Relaxed crystal structures

Sn8Si(SCN)7NSF8 (Cm), relaxed in HSE06+D3:
{"group": "Cm", "cell": {"a": 14.617, "b": 8.555, "c": 14.263, "beta": 119.05}, "sites": [["Sn", "2a", 0, 0, 0], ["Sn", "2a", 0.0491, 0, 0.6677], ["Sn", "2a", 0.4913, 0, 0.0026], ["Sn", "2a", 0.5548, 0, 0.6806], ["Sn", "4b", 0.3287, 0.2459, 0.4705], ["Sn", "4b", 0.46, 0.2577, 0.2033], ["Si", "2a", 0.1598, 0, 0.515], ["C", "2a", 0.2449, 0, 0.2003], ["C", "2a", 0.6184, 0, 0.4821], ["C", "2a", 0.739, 0, 0.202], ["C", "4b", 0.2113, 0.2545, 0.9977], ["C", "4b", 0.272, 0.2158, 0.673], ["N", "2a", 0.0586, 0, 0.5317], ["N", "2a", 0.1599, 0, 0.1285], ["N", "2a", 0.5962, 0, 0.5504], ["N", "2a", 0.6532, 0, 0.1318], ["N", "4b", 0.2539, 0.1628, 0.5877], ["N", "4b", 0.2998, 0.2565, 0.0618], ["S", "2a", 0.1609, 0, 0.3706], ["S", "2a", 0.3628, 0, 0.3003], ["S", "2a", 0.6463, 0, 0.3853], ["S", "2a", 0.8573, 0, 0.3032], ["S", "4b", 0.0894, 0.2508, 0.9063], ["S", "4b", 0.2912, 0.2796, 0.7839], ["F", "2a", 0.3978, 0, 0.5406], ["F", "2a", 0.4525, 0, 0.1319], ["F", "2a", 0.8761, 0, 0.5705], ["F", "2a", 0.9525, 0, 0.1304], ["F", "4b", 0.0062, 0.2485, 0.0753], ["F", "4b", 0.4872, 0.2398, 0.6245]]}

CdSn7(SCN)8F8 (Cm), relaxed in HSE06+D3:
{"group": "Cm", "cell": {"a": 15.12, "b": 8.5, "c": 13.947, "beta": 122.74}, "sites": [["Cd", "2a", 0, 0, 0], ["Sn", "2a", 0.1233, 0, 0.7117], ["Sn", "2a", 0.5197, 0, 0.993], ["Sn", "2a", 0.6155, 0, 0.7036], ["Sn", "4b", 0.1503, 0.2472, 0.4989], ["Sn", "4b", 0.2479, 0.2395, 0.194], ["C", "2a", 0.3618, 0, 0.4883], ["C", "2a", 0.4741, 0, 0.2042], ["C", "2a", 0.868, 0, 0.5012], ["C", "2a", 0.9753, 0, 0.2239], ["C", "4b", 0.3039, 0.2705, 0.9893], ["C", "4b", 0.4058, 0.2639, 0.7144], ["N", "2a", 0.0008, 0, 0.1587], ["N", "2a", 0.4531, 0, 0.55], ["N", "2a", 0.4961, 0, 0.1359], ["N", "2a", 0.9579, 0, 0.5704], ["N", "4b", 0.2758, 0.2587, 0.0518], ["N", "4b", 0.3183, 0.2441, 0.6417], ["S", "2a", 0.2359, 0, 0.3967], ["S", "2a", 0.4472, 0, 0.3019], ["S", "2a", 0.7439, 0, 0.4024], ["S", "2a", 0.943, 0, 0.3177], ["S", "4b", 0.0271, 0.213, 0.8188], ["S", "4b", 0.3373, 0.2808, 0.8962], ["F", "2a", 0.1629, 0, 0.578], ["F", "2a", 0.187, 0, 0.1087], ["F", "2a", 0.6689, 0, 0.5885], ["F", "2a", 0.6876, 0, 0.1212], ["F", "4b", 0.0804, 0.2512, 0.0682], ["F", "4b", 0.1085, 0.2496, 0.6335]]}

Sn8(SCN)7(SeCN)F8 (Cm), relaxed in HSE06+D3:
{"group": "Cm", "cell": {"a": 15.257, "b": 8.567, "c": 14.122, "beta": 122.61}, "sites": [["Sn", "2a", 0, 0, 0], ["Sn", "2a", 0.1032, 0, 0.7095], ["Sn", "2a", 0.498, 0, 0.0039], ["Sn", "2a", 0.6023, 0, 0.7087], ["Sn", "4b", 0.1365, 0.2501, 0.5065], ["Sn", "4b", 0.234, 0.25, 0.2072], ["C", "2a", 0.3492, 0, 0.4996], ["C", "2a", 0.4549, 0, 0.214], ["C", "2a", 0.8497, 0, 0.5003], ["C", "2a", 0.9574, 0, 0.2119], ["C", "4b", 0.2798, 0.2527, 0.9991], ["C", "4b", 0.3895, 0.25, 0.7161], ["N", "2a", 0.4389, 0, 0.5644], ["N", "2a", 0.4794, 0, 0.1487], ["N", "2a", 0.9394, 0, 0.5654], ["N", "2a", 0.9805, 0, 0.1459], ["N", "4b", 0.2564, 0.2545, 0.0653], ["N", "4b", 0.2997, 0.2505, 0.6518], ["Se", "2a", 0.927, 0, 0.317], ["S", "2a", 0.2254, 0, 0.4061], ["S", "2a", 0.4254, 0, 0.3083], ["S", "2a", 0.7262, 0, 0.4058], ["S", "4b", 0.0134, 0.2509, 0.8094], ["S", "4b", 0.308, 0.2507, 0.9038], ["F", "2a", 0.1481, 0, 0.5836], ["F", "2a", 0.1688, 0, 0.1266], ["F", "2a", 0.6461, 0, 0.5819], ["F", "2a", 0.6679, 0, 0.1325], ["F", "4b", 0.0628, 0.2494, 0.077], ["F", "4b", 0.0918, 0.2496, 0.6327]]}

CaSn7(SCN)8F8 (Cm), relaxed in r2SCAN+rVV10:
{"group": "Cm", "cell": {"a": 15.249, "b": 8.511, "c": 13.992, "beta": 122.8}, "sites": [["Ca", "2a", 0, 0, 0], ["Sn", "2a", 0.1033, 0, 0.7079], ["Sn", "2a", 0.5019, 0, 0.9961], ["Sn", "2a", 0.5961, 0, 0.7015], ["Sn", "4b", 0.1303, 0.2482, 0.4981], ["Sn", "4b", 0.233, 0.2448, 0.1968], ["C", "2a", 0.3435, 0, 0.4895], ["C", "2a", 0.4567, 0, 0.2057], ["C", "2a", 0.8486, 0, 0.4996], ["C", "2a", 0.9541, 0, 0.2195], ["C", "4b", 0.2829, 0.2683, 0.9899], ["C", "4b", 0.3841, 0.2627, 0.7125], ["N", "2a", 0.435, 0, 0.55], ["N", "2a", 0.4813, 0, 0.1393], ["N", "2a", 0.939, 0, 0.5668], ["N", "2a", 0.9782, 0, 0.153], ["N", "4b", 0.2557, 0.2638, 0.0538], ["N", "4b", 0.2956, 0.2444, 0.6423], ["S", "2a", 0.2185, 0, 0.3997], ["S", "2a", 0.4277, 0, 0.301], ["S", "2a", 0.7249, 0, 0.4035], ["S", "2a", 0.922, 0, 0.3133], ["S", "4b", 0.006, 0.218, 0.8133], ["S", "4b", 0.314, 0.27, 0.8958], ["F", "2a", 0.1414, 0, 0.5751], ["F", "2a", 0.1762, 0, 0.1134], ["F", "2a", 0.6478, 0, 0.5851], ["F", "2a", 0.6688, 0, 0.1264], ["F", "4b", 0.064, 0.2485, 0.0666], ["F", "4b", 0.089, 0.2501, 0.6309]]}

Sn9(SCN)7NSF8 (Cm), no spin, relaxed in HSE06+D3:
{"group": "Cm", "cell": {"a": 14.062, "b": 8.722, "c": 14.677, "beta": 118.56}, "sites": [["Sn", "2a", 0, 0, 0], ["Sn", "2a", 0.0671, 0, 0.7004], ["Sn", "2a", 0.4805, 0, -0.0062], ["Sn", "2a", 0.5692, 0, 0.6934], ["Sn", "4b", 0.3879, 0.3027, 0.4897], ["Sn", "4b", 0.4633, 0.2562, 0.1947], ["Sn", "2a", 0.1374, 0, 0.498], ["C", "2a", 0.2502, 0, 0.1993], ["C", "2a", 0.6399, 0, 0.497], ["C", "2a", 0.7339, 0, 0.1894], ["C", "4b", 0.2078, 0.2549, 0.9904], ["C", "4b", 0.2653, 0.2171, 0.6807], ["N", "2a", 0.0113, 0, 0.5293], ["N", "2a", 0.1649, 0, 0.1258], ["N", "2a", 0.6116, 0, 0.56], ["N", "2a", 0.6497, 0, 0.116], ["N", "4b", 0.2387, 0.1748, 0.5952], ["N", "4b", 0.2979, 0.2574, 0.0549], ["S", "2a", 0.1439, 0, 0.3476], ["S", "2a", 0.3685, 0, 0.3001], ["S", "2a", 0.6734, 0, 0.405], ["S", "2a", 0.8535, 0, 0.2905], ["S", "4b", 0.0822, 0.2519, 0.9004], ["S", "4b", 0.2988, 0.2769, 0.7942], ["F", "2a", 0.417, 0, 0.5677], ["F", "2a", 0.4522, 0, 0.1261], ["F", "2a", 0.8921, 0, 0.6157], ["F", "2a", 0.9505, 0, 0.1248], ["F", "4b", 0.007, 0.2494, 0.07], ["F", "4b", 0.5173, 0.2519, 0.6479]]}

Sn8Po(CN)(SCN)7F8 (Cm), relaxed in r2SCAN+rVV10:
{"group": "Cm", "cell": {"a": 15.361, "b": 8.585, "c": 14.336, "beta": 122.09}, "sites": [["Sn", "2a", 0, 0, 0], ["Sn", "2a", 0.1092, 0, 0.7206], ["Sn", "2a", 0.4953, 0, 0.0116], ["Sn", "2a", 0.6072, 0, 0.719], ["Sn", "4b", 0.1481, 0.2506, 0.5258], ["Sn", "4b", 0.2262, 0.2482, 0.2089], ["C", "2a", 0.3587, 0, 0.5156], ["C", "2a", 0.4516, 0, 0.2179], ["C", "2a", 0.8585, 0, 0.5164], ["C", "2a", 0.9642, 0, 0.2141], ["C", "4b", 0.2795, 0.2583, 0.0102], ["C", "4b", 0.396, 0.2499, 0.731], ["N", "2a", 0.4483, 0, 0.577], ["N", "2a", 0.4771, 0, 0.1536], ["N", "2a", 0.9483, 0, 0.5777], ["N", "2a", 0.986, 0, 0.1477], ["N", "4b", 0.2562, 0.2653, 0.0761], ["N", "4b", 0.306, 0.2518, 0.6721], ["Po", "2a", 0.9295, 0, 0.3395], ["S", "2a", 0.2362, 0, 0.4271], ["S", "2a", 0.421, 0, 0.3098], ["S", "2a", 0.7366, 0, 0.4259], ["S", "4b", 0.019, 0.2525, 0.8172], ["S", "4b", 0.3075, 0.2511, 0.9164], ["F", "2a", 0.1578, 0, 0.6], ["F", "2a", 0.165, 0, 0.1204], ["F", "2a", 0.6519, 0, 0.5951], ["F", "2a", 0.6613, 0, 0.1424], ["F", "4b", 0.0584, 0.2486, 0.0742], ["F", "4b", 0.0992, 0.2486, 0.646]]}

ZnSn7(SCN)8F8 (Cm), relaxed in r2SCAN+rVV10:
{"group": "Cm", "cell": {"a": 14.954, "b": 8.483, "c": 14.027, "beta": 121.98}, "sites": [["Zn", "2a", 0, 0, 0], ["Sn", "2a", 0.0637, 0, 0.6732], ["Sn", "2a", 0.4529, 0, 0.9556], ["Sn", "2a", 0.5616, 0, 0.6801], ["Sn", "4b", 0.3266, 0.2495, 0.4691], ["Sn", "4b", 0.4224, 0.2582, 0.1543], ["C", "2a", 0.1015, 0, 0.4581], ["C", "2a", 0.2307, 0, 0.195], ["C", "2a", 0.6094, 0, 0.472], ["C", "2a", 0.7071, 0, 0.1665], ["C", "4b", 0.1616, 0.2229, 0.9597], ["C", "4b", 0.2799, 0.2572, 0.6781], ["N", "2a", 0.0722, 0, 0.5211], ["N", "2a", 0.1387, 0, 0.1341], ["N", "2a", 0.5896, 0, 0.5426], ["N", "2a", 0.6159, 0, 0.1005], ["N", "4b", 0.253, 0.2424, 0.0165], ["N", "4b", 0.2979, 0.2405, 0.6067], ["S", "2a", 0.1354, 0, 0.3661], ["S", "2a", 0.3567, 0, 0.282], ["S", "2a", 0.6333, 0, 0.3723], ["S", "2a", 0.8318, 0, 0.2603], ["S", "4b", 0.0349, 0.2017, 0.8756], ["S", "4b", 0.2597, 0.2763, 0.7799], ["F", "2a", 0.3906, 0, 0.5414], ["F", "2a", 0.4101, 0, 0.0828], ["F", "2a", 0.8927, 0, 0.5546], ["F", "2a", 0.9058, 0, 0.0669], ["F", "4b", 0.4658, 0.2521, 0.0302], ["F", "4b", 0.4991, 0.2494, 0.6047]]}

Sn8(SCN)7(SeCN)F8 (Cm), relaxed in r2SCAN+rVV10:
{"group": "Cm", "cell": {"a": 15.227, "b": 8.586, "c": 14.173, "beta": 122.36}, "sites": [["Sn", "2a", 0, 0, 0], ["Sn", "2a", 0.1032, 0, 0.7078], ["Sn", "2a", 0.4983, 0, 0.0037], ["Sn", "2a", 0.6024, 0, 0.7073], ["Sn", "4b", 0.1364, 0.2503, 0.507], ["Sn", "4b", 0.2317, 0.2498, 0.205], ["C", "2a", 0.3502, 0, 0.5003], ["C", "2a", 0.454, 0, 0.212], ["C", "2a", 0.8506, 0, 0.5008], ["C", "2a", 0.9567, 0, 0.2103], ["C", "4b", 0.2791, 0.2526, 0.999], ["C", "4b", 0.3885, 0.2498, 0.7146], ["N", "2a", 0.4406, 0, 0.5641], ["N", "2a", 0.48, 0, 0.1475], ["N", "2a", 0.941, 0, 0.565], ["N", "2a", 0.9812, 0, 0.1449], ["N", "4b", 0.2538, 0.2544, 0.0641], ["N", "4b", 0.298, 0.2504, 0.6512], ["Se", "2a", 0.9251, 0, 0.3139], ["S", "2a", 0.2266, 0, 0.4085], ["S", "2a", 0.4231, 0, 0.3049], ["S", "2a", 0.7273, 0, 0.4078], ["S", "4b", 0.0122, 0.2509, 0.8063], ["S", "4b", 0.3092, 0.2508, 0.9055], ["F", "2a", 0.1462, 0, 0.5811], ["F", "2a", 0.1681, 0, 0.127], ["F", "2a", 0.6449, 0, 0.5801], ["F", "2a", 0.6671, 0, 0.1327], ["F", "4b", 0.0621, 0.2494, 0.0745], ["F", "4b", 0.0931, 0.2497, 0.6336]]}

HgSn7(SCN)8F8 (Cm), relaxed in HSE06+D3:
{"group": "Cm", "cell": {"a": 15.252, "b": 8.551, "c": 13.808, "beta": 122.63}, "sites": [["Hg", "2a", 0, 0, 0], ["Sn", "2a", 0.1458, 0, 0.7544], ["Sn", "2a", 0.5593, 0, 0.0516], ["Sn", "2a", 0.6378, 0, 0.7479], ["Sn", "4b", 0.1757, 0.2476, 0.5422], ["Sn", "4b", 0.2786, 0.235, 0.2458], ["C", "2a", 0.0044, 0, 0.2442], ["C", "2a", 0.3857, 0, 0.5337], ["C", "2a", 0.5094, 0, 0.2612], ["C", "2a", 0.8915, 0, 0.5442], ["C", "4b", 0.3237, 0.2611, 0.0307], ["C", "4b", 0.4298, 0.2682, 0.7652], ["N", "2a", 0.019, 0, 0.1698], ["N", "2a", 0.4764, 0, 0.5917], ["N", "2a", 0.5298, 0, 0.1911], ["N", "2a", 0.9815, 0, 0.6093], ["N", "4b", 0.3011, 0.255, 0.0985], ["N", "4b", 0.3452, 0.2423, 0.6895], ["S", "2a", 0.26, 0, 0.447], ["S", "2a", 0.485, 0, 0.3617], ["S", "2a", 0.7672, 0, 0.4504], ["S", "2a", 0.9867, 0, 0.3506], ["S", "4b", 0.048, 0.2014, 0.8742], ["S", "4b", 0.3494, 0.2629, 0.9304], ["F", "2a", 0.1871, 0, 0.6248], ["F", "2a", 0.2303, 0, 0.1705], ["F", "2a", 0.6981, 0, 0.6414], ["F", "2a", 0.7245, 0, 0.176], ["F", "4b", 0.1163, 0.2578, 0.1252], ["F", "4b", 0.129, 0.2509, 0.6773]]}

Sn8(CNTe)(SCN)7F8 (Cm), relaxed in HSE06+D3:
{"group": "Cm", "cell": {"a": 15.308, "b": 8.568, "c": 14.24, "beta": 122.24}, "sites": [["Sn", "2a", 0, 0, 0], ["Sn", "2a", 0.1068, 0, 0.7193], ["Sn", "2a", 0.4956, 0, 0.0105], ["Sn", "2a", 0.6042, 0, 0.7169], ["Sn", "4b", 0.1432, 0.2502, 0.5198], ["Sn", "4b", 0.2295, 0.2487, 0.2106], ["C", "2a", 0.3536, 0, 0.5103], ["C", "2a", 0.453, 0, 0.2193], ["C", "2a", 0.8545, 0, 0.513], ["C", "2a", 0.9621, 0, 0.2146], ["C", "4b", 0.2798, 0.2576, 0.0077], ["C", "4b", 0.3937, 0.2499, 0.7273], ["N", "2a", 0.4426, 0, 0.574], ["N", "2a", 0.477, 0, 0.1541], ["N", "2a", 0.9434, 0, 0.578], ["N", "2a", 0.9839, 0, 0.1483], ["N", "4b", 0.258, 0.2629, 0.0747], ["N", "4b", 0.3044, 0.2514, 0.6654], ["Te", "2a", 0.9285, 0, 0.3326], ["S", "2a", 0.2307, 0, 0.4188], ["S", "2a", 0.4237, 0, 0.3131], ["S", "2a", 0.7325, 0, 0.4182], ["S", "4b", 0.0169, 0.2523, 0.8174], ["S", "4b", 0.3063, 0.2517, 0.9119], ["F", "2a", 0.1549, 0, 0.5966], ["F", "2a", 0.1662, 0, 0.1223], ["F", "2a", 0.6497, 0, 0.5922], ["F", "2a", 0.6633, 0, 0.1408], ["F", "4b", 0.0594, 0.2486, 0.077], ["F", "4b", 0.095, 0.2488, 0.6418]]}

MgSn7(SCN)8F8 (Cm), relaxed in HSE06+D3:
{"group": "Cm", "cell": {"a": 15.28, "b": 8.385, "c": 14.011, "beta": 122.98}, "sites": [["Mg", "2a", 0, 0, 0], ["Sn", "2a", 0.08, 0, 0.6636], ["Sn", "2a", 0.4632, 0, 0.9405], ["Sn", "2a", 0.5755, 0, 0.659], ["Sn", "4b", 0.1091, 0.2489, 0.4523], ["Sn", "4b", 0.2083, 0.2512, 0.1485], ["C", "2a", 0.3218, 0, 0.444], ["C", "2a", 0.4285, 0, 0.1577], ["C", "2a", 0.8256, 0, 0.4528], ["C", "2a", 0.9307, 0, 0.1764], ["C", "4b", 0.2603, 0.2698, 0.9442], ["C", "4b", 0.363, 0.2575, 0.6648], ["N", "2a", 0.412, 0, 0.5087], ["N", "2a", 0.4516, 0, 0.0908], ["N", "2a", 0.9149, 0, 0.5216], ["N", "2a", 0.9582, 0, 0.1136], ["N", "4b", 0.2325, 0.2638, 0.0068], ["N", "4b", 0.2742, 0.2474, 0.595], ["S", "2a", 0.1973, 0, 0.3498], ["S", "2a", 0.401, 0, 0.2541], ["S", "2a", 0.7022, 0, 0.3541], ["S", "2a", 0.8948, 0, 0.2662], ["S", "4b", 0.2943, 0.2766, 0.8531], ["S", "4b", 0.4854, 0.2688, 0.7654], ["F", "2a", 0.1215, 0, 0.5309], ["F", "2a", 0.1509, 0, 0.0688], ["F", "2a", 0.624, 0, 0.5363], ["F", "2a", 0.6339, 0, 0.069], ["F", "4b", 0.0336, 0.2308, 0.0178], ["F", "4b", 0.0656, 0.2494, 0.5833]]}

Sn8Ge(SCN)7NSF8 (Cm), relaxed in HSE06+D3:
{"group": "Cm", "cell": {"a": 14.683, "b": 8.554, "c": 14.428, "beta": 120.25}, "sites": [["Sn", "2a", 0, 0, 0], ["Sn", "2a", 0.0692, 0, 0.6813], ["Sn", "2a", 0.4931, 0, 0.0008], ["Sn", "2a", 0.5723, 0, 0.6884], ["Sn", "4b", 0.346, 0.2517, 0.4817], ["Sn", "4b", 0.4635, 0.2552, 0.2009], ["Ge", "2a", 0.1634, 0, 0.5102], ["C", "2a", 0.2496, 0, 0.1994], ["C", "2a", 0.6302, 0, 0.4886], ["C", "2a", 0.7435, 0, 0.2009], ["C", "4b", 0.2115, 0.2536, 0.9956], ["C", "4b", 0.2857, 0.2214, 0.6769], ["N", "2a", 0.0635, 0, 0.5374], ["N", "2a", 0.1626, 0, 0.1287], ["N", "2a", 0.6089, 0, 0.5563], ["N", "2a", 0.6566, 0, 0.1301], ["N", "4b", 0.2743, 0.1773, 0.593], ["N", "4b", 0.3013, 0.2529, 0.0591], ["S", "2a", 0.1716, 0, 0.368], ["S", "2a", 0.3698, 0, 0.2982], ["S", "2a", 0.6571, 0, 0.3926], ["S", "2a", 0.8632, 0, 0.3021], ["S", "4b", 0.0876, 0.2533, 0.905], ["S", "4b", 0.2943, 0.2704, 0.7863], ["F", "2a", 0.4127, 0, 0.5474], ["F", "2a", 0.4577, 0, 0.1321], ["F", "2a", 0.8931, 0, 0.5822], ["F", "2a", 0.954, 0, 0.1282], ["F", "4b", 0.004, 0.2579, 0.6342], ["F", "4b", 0.0076, 0.2485, 0.074]]}

Sn8Ge(SCN)7NSF8 (Cm), no spin, relaxed in HSE06+D3:
{"group": "Cm", "cell": {"a": 13.971, "b": 8.735, "c": 14.525, "beta": 117.6}, "sites": [["Sn", "2a", 0, 0, 0], ["Sn", "2a", 0.0654, 0, 0.6967], ["Sn", "2a", 0.4781, 0, 0.9912], ["Sn", "2a", 0.569, 0, 0.6909], ["Sn", "4b", 0.3905, 0.3035, 0.4859], ["Sn", "4b", 0.4624, 0.2547, 0.1958], ["Ge", "2a", 0.129, 0, 0.4995], ["C", "2a", 0.2471, 0, 0.2001], ["C", "2a", 0.6374, 0, 0.49], ["C", "2a", 0.7299, 0, 0.1888], ["C", "4b", 0.2094, 0.26, 0.9929], ["C", "4b", 0.2562, 0.2099, 0.6712], ["N", "2a", 0.0117, 0, 0.5243], ["N", "2a", 0.1631, 0, 0.126], ["N", "2a", 0.6044, 0, 0.5505], ["N", "2a", 0.644, 0, 0.1188], ["N", "4b", 0.2159, 0.1615, 0.5855], ["N", "4b", 0.2974, 0.2661, 0.0602], ["S", "2a", 0.132, 0, 0.3578], ["S", "2a", 0.3638, 0, 0.3016], ["S", "2a", 0.6768, 0, 0.4004], ["S", "2a", 0.8522, 0, 0.2847], ["S", "4b", 0.0864, 0.2529, 0.8999], ["S", "4b", 0.3075, 0.2806, 0.7845], ["F", "2a", 0.4144, 0, 0.5744], ["F", "2a", 0.4416, 0, 0.1198], ["F", "2a", 0.8911, 0, 0.6116], ["F", "2a", 0.9566, 0, 0.129], ["F", "4b", 0.0028, 0.2499, 0.0659], ["F", "4b", 0.518, 0.2525, 0.645]]}
